Relaxed structures: KBa2AsBr2

In KBa2AsBr2, one Ba atom in 8 was replaced by Ca, Sr or Lu. All runs used one cell of 24 atoms, in which the atoms and the lattice relaxed.

Ca substituting for Ba in KBa2AsBr2 (Amm2), 1 in 8, relaxed in PBE:
24
Lattice="4.605 -7.9763 -0.0011 4.605 7.9763 0.0011 0 0.0016 12.5441" pbc="T T T"
Ba 4.607 -2.657 1.791
Ba 6.907 1.327 1.791
Ba 4.603 5.319 1.792
Ba 2.302 1.33 1.893
Br 4.592 -5.31 4.199
Br 2.302 -1.344 4.2
Br 6.907 -1.329 4.17
Br 4.618 2.666 4.2
K 4.596 -2.664 6.278
K 2.302 1.329 6.347
K 6.907 1.341 6.279
K 4.614 5.312 6.279
Br 6.907 -1.328 8.312
Br 4.649 -5.342 8.389
Br 2.302 -1.282 8.388
Br 4.561 2.635 8.39
Ba 4.596 -2.661 10.654
Ba 6.907 1.342 10.654
Ba 4.614 5.315 10.655
Ca 2.302 1.333 10.983
As 2.302 -3.986 12.53
As 0.06 0.037 12.481
As 4.545 0.037 12.481
As 2.302 3.921 12.482

Sr substituting for Ba in KBa2AsBr2 (Amm2), 1 in 8, relaxed in PBE:
24
Lattice="4.6236 -8.0092 -0.0004 4.6236 8.0092 0.0004 0 0.0007 12.5496" pbc="T T T"
Ba 4.625 -2.668 1.813
Ba 2.312 1.336 1.841
Ba 6.935 1.333 1.814
Ba 4.622 5.341 1.814
Br 4.609 -5.331 4.21
Br 2.312 -1.35 4.208
Br 6.935 -1.335 4.195
Br 4.638 2.679 4.21
K 4.621 -2.671 6.284
K 2.312 1.335 6.284
K 6.935 1.338 6.285
K 4.626 5.338 6.284
Br 6.935 -1.335 8.327
Br 4.685 -5.375 8.394
Br 2.312 -1.265 8.393
Br 4.562 2.634 8.394
Ba 4.622 -2.67 10.69
Ba 6.935 1.337 10.691
Ba 4.625 5.34 10.691
Sr 2.312 1.336 10.789
As 2.312 -4.004 12.544
As 0.028 0.017 12.514
As 4.595 0.017 12.514
As 2.312 3.973 12.513

Lu substituting for Ba in KBa2AsBr2 (Amm2), 1 in 8, spin-polarized, relaxed in PBE:
24
Lattice="4.5977 -7.9625 -0.0005 4.5977 7.9625 0.0005 0 0.0008 12.5817" pbc="T T T"
Ba 4.579 -2.664 1.772
Ba 6.896 1.349 1.773
Ba 4.616 5.298 1.773
Ba 2.299 1.328 2.12
Br 6.896 -1.327 4.106
Br 4.556 -5.286 4.177
Br 2.299 -1.376 4.175
Br 4.639 2.677 4.177
K 4.583 -2.664 6.267
K 6.896 1.346 6.269
K 4.613 5.299 6.268
K 2.299 1.326 6.547
Br 6.896 -1.327 8.321
Br 4.549 -5.279 8.387
Br 2.299 -1.386 8.385
Br 4.646 2.683 8.388
Ba 4.571 -2.668 10.625
Ba 6.896 1.359 10.626
Ba 4.624 5.295 10.626
Lu 2.299 1.329 11.342
As 2.299 -3.979 12.52
As 0.122 0.072 12.501
As 4.476 0.072 12.501
As 2.299 3.843 12.5
